Relaxed structures from a DFT study of NF3 adsorbed on hydroxylated rutile SnO2(110), with 4.7 terminal OH and 4.7 bridging OH per nm²

They can include metastable forms and reference structures, such as a clean host or a free molecule. Learned potentials proposed many of the starting structures, and made any amorphous part.

A slab (F3H24NO108Sn48), relaxed in r2SCAN+rVV10 with the first 90 atoms held:
184
Lattice="11.7086 0 0 4.0184 10.9974 0 0 0 32" pbc="T T F"
H 0.828 0.143 5.003
H 3.453 1.976 5.006
H 6.062 3.806 5
H 8.692 5.643 5.003
H 11.317 7.475 5.007
H 13.927 9.304 5.001
O 2.922 1.295 5.444
O 5.537 3.125 5.444
O 8.164 4.962 5.444
O 10.786 6.794 5.445
O 13.402 8.622 5.445
O 4.319 10.459 5.444
H 6.565 1.755 5.693
H 9.187 3.588 5.692
H 11.807 5.422 5.694
H 2.718 7.256 5.695
H 5.341 9.089 5.694
H 7.963 10.921 5.693
O 7.095 1.01 6.107
O 9.716 2.843 6.107
O 12.337 4.676 6.109
O 3.249 6.51 6.108
O 5.871 8.343 6.108
O 8.492 10.176 6.108
O 9.669 0.12 7.24
O 12.29 1.953 7.241
O 3.202 3.786 7.242
O 5.824 5.619 7.24
O 8.445 7.452 7.241
O 11.066 9.284 7.242
Sn 2.659 1.777 7.392
Sn 5.279 3.61 7.392
Sn 7.901 5.443 7.391
Sn 10.522 7.275 7.392
Sn 13.143 9.109 7.392
Sn 4.056 10.942 7.392
Sn 8.5 1.793 7.465
Sn 11.122 3.626 7.466
Sn 2.034 5.459 7.466
Sn 4.655 7.292 7.465
Sn 7.277 9.125 7.465
Sn 9.898 10.958 7.466
O 4.719 1.633 7.638
O 7.339 3.466 7.635
O 9.961 5.299 7.638
O 12.582 7.132 7.638
O 3.494 8.965 7.635
O 6.116 10.798 7.637
O 7.262 0.776 8.745
O 9.883 2.609 8.745
O 12.504 4.442 8.746
O 3.417 6.274 8.745
O 6.038 8.107 8.745
O 8.659 9.94 8.746
O 11.658 0.071 9.449
O 2.571 1.904 9.449
O 5.192 3.738 9.449
O 7.813 5.571 9.449
O 10.434 7.403 9.45
O 13.056 9.236 9.45
Sn 1.314 0.911 10.747
O 5.114 1.058 10.712
Sn 3.936 2.744 10.747
O 7.735 2.891 10.712
Sn 6.556 4.577 10.747
O 10.356 4.724 10.713
Sn 9.178 6.41 10.747
O 12.977 6.557 10.713
Sn 11.799 8.243 10.747
O 3.89 8.39 10.713
Sn 14.42 10.076 10.748
O 6.511 10.223 10.714
Sn 7.173 0.904 10.802
Sn 9.794 2.737 10.802
Sn 12.415 4.57 10.802
Sn 3.328 6.403 10.802
Sn 5.949 8.236 10.802
Sn 8.57 10.069 10.803
O 9.226 0.759 10.857
O 11.847 2.592 10.857
O 2.76 4.425 10.857
O 5.381 6.258 10.858
O 8.002 8.091 10.858
O 10.623 9.924 10.857
O 2.657 1.782 12.054
O 5.278 3.615 12.054
O 7.899 5.448 12.054
O 10.52 7.28 12.055
O 13.141 9.114 12.055
O 4.054 10.947 12.054
O 7.123 0.975 12.848
O 9.744 2.808 12.848
O 12.365 4.641 12.848
O 3.277 6.474 12.848
O 5.899 8.307 12.848
O 8.52 10.14 12.848
O 9.642 0.164 14.044
O 12.263 1.997 14.044
O 3.176 3.83 14.044
O 5.797 5.663 14.044
O 8.418 7.496 14.045
O 11.039 9.329 14.045
Sn 11.695 0.019 14.099
Sn 2.608 1.852 14.1
Sn 5.229 3.685 14.1
Sn 7.85 5.518 14.1
Sn 10.471 7.351 14.101
Sn 13.092 9.184 14.1
Sn 5.845 0.012 14.156
O 4.667 1.698 14.19
Sn 8.466 1.845 14.155
O 7.287 3.531 14.19
Sn 11.087 3.678 14.154
O 9.909 5.364 14.191
Sn 13.708 5.511 14.155
O 12.53 7.197 14.19
Sn 4.621 7.344 14.154
O 3.442 9.03 14.19
Sn 7.242 9.177 14.155
O 6.064 10.863 14.19
O 7.211 0.85 15.453
O 9.831 2.684 15.452
O 12.453 4.516 15.452
O 3.366 6.347 15.451
O 5.987 8.181 15.451
O 8.608 10.015 15.453
O 11.607 0.145 16.155
O 2.521 1.977 16.156
O 5.141 3.81 16.157
O 7.763 5.643 16.157
O 10.383 7.476 16.157
O 13.003 9.31 16.156
O 5.064 1.119 17.268
O 7.684 2.951 17.264
O 10.306 4.785 17.269
O 12.927 6.618 17.263
O 3.84 8.449 17.261
O 6.461 10.283 17.264
Sn 1.282 0.959 17.434
Sn 3.903 2.792 17.437
Sn 6.524 4.625 17.436
Sn 9.145 6.458 17.438
Sn 11.766 8.29 17.437
Sn 14.387 10.121 17.434
Sn 7.125 0.974 17.51
Sn 9.744 2.808 17.509
Sn 12.366 4.641 17.51
Sn 3.278 6.473 17.509
Sn 5.899 8.306 17.508
Sn 8.52 10.14 17.512
O 9.203 0.799 17.662
O 11.821 2.632 17.657
O 2.734 4.465 17.66
O 5.356 6.298 17.661
O 7.976 8.132 17.663
O 10.597 9.964 17.663
O 2.683 1.745 18.795
O 5.309 3.575 18.795
O 7.93 5.408 18.795
O 10.551 7.241 18.795
O 13.173 9.073 18.794
O 4.091 10.893 18.788
H 3.212 0.999 19.212
H 5.84 2.83 19.208
H 8.461 4.661 19.207
H 11.084 6.496 19.207
H 13.703 8.328 19.207
H 4.625 10.143 19.197
O 6.87 1.461 19.458
O 9.478 3.286 19.459
O 12.117 5.135 19.456
O 3.019 6.957 19.457
O 5.635 8.792 19.456
O 8.256 10.626 19.459
H 6.348 0.78 19.906
H 8.934 2.61 19.89
H 11.603 4.46 19.92
H 2.488 6.278 19.897
H 5.106 8.113 19.898
H 7.728 9.947 19.901
N 11.819 1.841 20.92
F 10.679 1.188 21.337
F 1.101 1.017 21.424
F 11.869 2.907 21.808

A slab (F3H24NO108Sn48), relaxed in r2SCAN+rVV10 with the first 90 atoms held:
184
Lattice="11.7086 0 0 4.0184 10.9974 0 0 0 32" pbc="T T F"
H 0.828 0.143 5.003
H 3.453 1.976 5.006
H 6.062 3.806 5
H 8.692 5.643 5.003
H 11.317 7.475 5.007
H 13.927 9.304 5.001
O 2.922 1.295 5.444
O 5.537 3.125 5.444
O 8.164 4.962 5.444
O 10.786 6.794 5.445
O 13.402 8.622 5.445
O 4.319 10.459 5.444
H 6.565 1.755 5.693
H 9.187 3.588 5.692
H 11.807 5.422 5.694
H 2.718 7.256 5.695
H 5.341 9.089 5.694
H 7.963 10.921 5.693
O 7.095 1.01 6.107
O 9.716 2.843 6.107
O 12.337 4.676 6.109
O 3.249 6.51 6.108
O 5.871 8.343 6.108
O 8.492 10.176 6.108
O 9.669 0.12 7.24
O 12.29 1.953 7.241
O 3.202 3.786 7.242
O 5.824 5.619 7.24
O 8.445 7.452 7.241
O 11.066 9.284 7.242
Sn 2.659 1.777 7.392
Sn 5.279 3.61 7.392
Sn 7.901 5.443 7.391
Sn 10.522 7.275 7.392
Sn 13.143 9.109 7.392
Sn 4.056 10.942 7.392
Sn 8.5 1.793 7.465
Sn 11.122 3.626 7.466
Sn 2.034 5.459 7.466
Sn 4.655 7.292 7.465
Sn 7.277 9.125 7.465
Sn 9.898 10.958 7.466
O 4.719 1.633 7.638
O 7.339 3.466 7.635
O 9.961 5.299 7.638
O 12.582 7.132 7.638
O 3.494 8.965 7.635
O 6.116 10.798 7.637
O 7.262 0.776 8.745
O 9.883 2.609 8.745
O 12.504 4.442 8.746
O 3.417 6.274 8.745
O 6.038 8.107 8.745
O 8.659 9.94 8.746
O 11.658 0.071 9.449
O 2.571 1.904 9.449
O 5.192 3.738 9.449
O 7.813 5.571 9.449
O 10.434 7.403 9.45
O 13.056 9.236 9.45
Sn 1.314 0.911 10.747
O 5.114 1.058 10.712
Sn 3.936 2.744 10.747
O 7.735 2.891 10.712
Sn 6.556 4.577 10.747
O 10.356 4.724 10.713
Sn 9.178 6.41 10.747
O 12.977 6.557 10.713
Sn 11.799 8.243 10.747
O 3.89 8.39 10.713
Sn 14.42 10.076 10.748
O 6.511 10.223 10.714
Sn 7.173 0.904 10.802
Sn 9.794 2.737 10.802
Sn 12.415 4.57 10.802
Sn 3.328 6.403 10.802
Sn 5.949 8.236 10.802
Sn 8.57 10.069 10.803
O 9.226 0.759 10.857
O 11.847 2.592 10.857
O 2.76 4.425 10.857
O 5.381 6.258 10.858
O 8.002 8.091 10.858
O 10.623 9.924 10.857
O 2.657 1.782 12.054
O 5.278 3.615 12.054
O 7.899 5.448 12.054
O 10.52 7.28 12.055
O 13.141 9.114 12.055
O 4.054 10.947 12.054
O 7.123 0.976 12.848
O 9.744 2.809 12.848
O 12.365 4.642 12.848
O 3.278 6.475 12.848
O 5.899 8.308 12.848
O 8.52 10.141 12.848
O 9.642 0.165 14.044
O 12.263 1.998 14.044
O 3.175 3.831 14.044
O 5.797 5.664 14.044
O 8.418 7.497 14.045
O 11.039 9.33 14.045
Sn 11.695 0.02 14.101
Sn 2.607 1.853 14.099
Sn 5.228 3.686 14.099
Sn 7.85 5.519 14.1
Sn 10.471 7.352 14.101
Sn 13.092 9.185 14.101
Sn 5.845 0.013 14.154
O 4.666 1.699 14.19
Sn 8.466 1.847 14.155
O 7.287 3.532 14.19
Sn 11.087 3.679 14.155
O 9.909 5.365 14.191
Sn 13.708 5.512 14.155
O 12.53 7.198 14.191
Sn 4.621 7.345 14.154
O 3.442 9.031 14.19
Sn 7.242 9.178 14.155
O 6.063 10.864 14.19
O 7.211 0.85 15.451
O 9.832 2.684 15.453
O 12.453 4.516 15.453
O 3.365 6.351 15.453
O 5.986 8.183 15.452
O 8.608 10.015 15.452
O 11.606 0.146 16.157
O 2.518 1.979 16.155
O 5.14 3.812 16.155
O 7.763 5.644 16.156
O 10.383 7.478 16.157
O 13.005 9.31 16.157
O 5.064 1.119 17.261
O 7.684 2.953 17.264
O 10.306 4.787 17.269
O 12.926 6.619 17.265
O 3.84 8.453 17.271
O 6.46 10.285 17.261
Sn 1.281 0.961 17.436
Sn 3.902 2.792 17.433
Sn 6.523 4.626 17.434
Sn 9.145 6.459 17.437
Sn 11.766 8.292 17.437
Sn 14.387 10.126 17.438
Sn 7.123 0.976 17.508
Sn 9.744 2.81 17.512
Sn 12.367 4.642 17.51
Sn 3.278 6.476 17.51
Sn 5.9 8.308 17.51
Sn 8.52 10.141 17.509
O 9.2 0.801 17.663
O 11.821 2.634 17.663
O 2.736 4.466 17.662
O 5.355 6.3 17.657
O 7.977 8.132 17.66
O 10.598 9.966 17.662
O 2.688 1.743 18.793
O 5.314 3.562 18.788
O 7.925 5.412 18.795
O 10.55 7.242 18.795
O 13.172 9.075 18.795
O 4.085 10.909 18.795
H 3.219 0.997 19.206
H 5.848 2.813 19.197
H 8.454 4.667 19.212
H 11.081 6.497 19.209
H 13.703 8.328 19.208
H 4.618 10.165 19.209
O 6.86 1.462 19.456
O 9.479 3.294 19.459
O 12.113 5.128 19.459
O 3.01 6.952 19.459
O 5.656 8.806 19.457
O 8.259 10.624 19.456
H 6.332 0.782 19.899
H 8.948 2.615 19.9
H 11.592 4.447 19.907
H 2.466 6.276 19.889
H 5.151 8.129 19.927
H 7.724 9.947 19.894
N 5.341 5.506 20.916
F 4.205 4.849 21.335
F 6.336 4.696 21.432
F 5.38 6.583 21.794

A slab (F3H24NO108Sn48), relaxed in r2SCAN+rVV10 with the first 90 atoms held:
184
Lattice="11.7086 0 0 4.0184 10.9974 0 0 0 32" pbc="T T F"
H 0.828 0.143 5.003
H 3.453 1.976 5.006
H 6.062 3.806 5
H 8.692 5.643 5.003
H 11.317 7.475 5.007
H 13.927 9.304 5.001
O 2.922 1.295 5.444
O 5.537 3.125 5.444
O 8.164 4.962 5.444
O 10.786 6.794 5.445
O 13.402 8.622 5.445
O 4.319 10.459 5.444
H 6.565 1.755 5.693
H 9.187 3.588 5.692
H 11.807 5.422 5.694
H 2.718 7.256 5.695
H 5.341 9.089 5.694
H 7.963 10.921 5.693
O 7.095 1.01 6.107
O 9.716 2.843 6.107
O 12.337 4.676 6.109
O 3.249 6.51 6.108
O 5.871 8.343 6.108
O 8.492 10.176 6.108
O 9.669 0.12 7.24
O 12.29 1.953 7.241
O 3.202 3.786 7.242
O 5.824 5.619 7.24
O 8.445 7.452 7.241
O 11.066 9.284 7.242
Sn 2.659 1.777 7.392
Sn 5.279 3.61 7.392
Sn 7.901 5.443 7.391
Sn 10.522 7.275 7.392
Sn 13.143 9.109 7.392
Sn 4.056 10.942 7.392
Sn 8.5 1.793 7.465
Sn 11.122 3.626 7.466
Sn 2.034 5.459 7.466
Sn 4.655 7.292 7.465
Sn 7.277 9.125 7.465
Sn 9.898 10.958 7.466
O 4.719 1.633 7.638
O 7.339 3.466 7.635
O 9.961 5.299 7.638
O 12.582 7.132 7.638
O 3.494 8.965 7.635
O 6.116 10.798 7.637
O 7.262 0.776 8.745
O 9.883 2.609 8.745
O 12.504 4.442 8.746
O 3.417 6.274 8.745
O 6.038 8.107 8.745
O 8.659 9.94 8.746
O 11.658 0.071 9.449
O 2.571 1.904 9.449
O 5.192 3.738 9.449
O 7.813 5.571 9.449
O 10.434 7.403 9.45
O 13.056 9.236 9.45
Sn 1.314 0.911 10.747
O 5.114 1.058 10.712
Sn 3.936 2.744 10.747
O 7.735 2.891 10.712
Sn 6.556 4.577 10.747
O 10.356 4.724 10.713
Sn 9.178 6.41 10.747
O 12.977 6.557 10.713
Sn 11.799 8.243 10.747
O 3.89 8.39 10.713
Sn 14.42 10.076 10.748
O 6.511 10.223 10.714
Sn 7.173 0.904 10.802
Sn 9.794 2.737 10.802
Sn 12.415 4.57 10.802
Sn 3.328 6.403 10.802
Sn 5.949 8.236 10.802
Sn 8.57 10.069 10.803
O 9.226 0.759 10.857
O 11.847 2.592 10.857
O 2.76 4.425 10.857
O 5.381 6.258 10.858
O 8.002 8.091 10.858
O 10.623 9.924 10.857
O 2.657 1.782 12.054
O 5.278 3.615 12.054
O 7.899 5.448 12.054
O 10.52 7.28 12.055
O 13.141 9.114 12.055
O 4.054 10.947 12.054
O 7.123 0.976 12.847
O 9.744 2.809 12.848
O 12.366 4.642 12.848
O 3.277 6.475 12.849
O 5.899 8.308 12.848
O 8.52 10.14 12.848
O 9.642 0.165 14.043
O 12.262 1.997 14.044
O 3.176 3.831 14.044
O 5.797 5.664 14.043
O 8.417 7.496 14.045
O 11.04 9.329 14.045
Sn 11.695 0.019 14.1
Sn 2.607 1.853 14.099
Sn 5.229 3.686 14.1
Sn 7.849 5.518 14.1
Sn 10.471 7.351 14.1
Sn 13.092 9.184 14.101
Sn 5.845 0.013 14.154
O 4.667 1.699 14.19
Sn 8.467 1.846 14.154
O 7.288 3.531 14.19
Sn 11.087 3.679 14.154
O 9.908 5.364 14.191
Sn 13.709 5.513 14.157
O 12.53 7.198 14.19
Sn 4.621 7.344 14.154
O 3.443 9.03 14.191
Sn 7.241 9.177 14.155
O 6.063 10.863 14.189
O 8.61 10.014 15.45
O 7.212 0.85 15.451
O 9.832 2.684 15.453
O 12.452 4.515 15.451
O 3.367 6.352 15.456
O 5.985 8.18 15.453
O 11.605 0.144 16.157
O 2.518 1.98 16.153
O 5.141 3.817 16.156
O 7.76 5.644 16.158
O 10.383 7.477 16.156
O 13.008 9.31 16.158
O 6.461 10.287 17.249
O 5.064 1.119 17.259
O 7.684 2.953 17.266
O 10.306 4.786 17.269
O 12.925 6.618 17.258
O 3.842 8.451 17.284
Sn 1.282 0.96 17.433
Sn 3.903 2.791 17.432
Sn 6.523 4.626 17.44
Sn 9.145 6.459 17.436
Sn 11.766 8.292 17.435
Sn 14.387 10.125 17.441
Sn 7.124 0.976 17.507
Sn 9.744 2.809 17.51
Sn 12.366 4.642 17.507
Sn 3.277 6.474 17.515
Sn 5.902 8.311 17.51
Sn 8.52 10.141 17.506
O 9.2 0.801 17.663
O 11.822 2.634 17.661
O 2.735 4.465 17.657
O 5.355 6.302 17.68
O 7.978 8.132 17.655
O 10.598 9.965 17.661
O 2.688 1.741 18.79
O 5.312 3.56 18.788
O 7.928 5.411 18.798
O 10.55 7.242 18.794
O 13.171 9.073 18.796
O 4.085 10.912 18.795
H 3.221 0.993 19.2
H 5.843 2.812 19.199
H 8.459 4.664 19.21
H 11.08 6.498 19.208
H 13.699 8.323 19.208
H 4.621 10.171 19.21
O 6.861 1.457 19.456
O 9.483 3.292 19.459
O 12.117 5.13 19.457
O 2.979 6.934 19.463
O 5.688 8.839 19.453
O 8.25 10.621 19.453
H 6.337 0.775 19.899
H 8.954 2.611 19.899
H 11.601 4.447 19.908
H 2.405 6.264 19.864
H 7.69 9.95 19.872
H 5.255 8.147 19.972
F 5.258 5.351 20.928
N 5.178 6.586 21.524
F 4.088 6.437 22.354
F 6.228 6.539 22.423
